Relaxed crystal structures

SrRu2O8 (R-3), relaxed in r2SCAN:
{"group": "R-3", "cell": {"a": 6.955, "c": 12.511}, "sites": [["Sr", "3a", 0, 0, 0], ["Ru", "6c", 0, 0, 0.3394], ["O", "6c", 0, 0, 0.202], ["O", "18f", 0.0586, 0.2556, 0.6119]]}

Hf5CrSb2 (I4/mcm), relaxed in r2SCAN:
{"group": "I4/mcm", "cell": {"a": 10.969, "c": 5.541}, "sites": [["Hf", "4b", 0, 0.5, 0.25], ["Hf", "16k", 0.0742, 0.2075, 0], ["Cr", "4a", 0, 0, 0.25], ["Sb", "8h", 0.1628, 0.6628, 0]]}
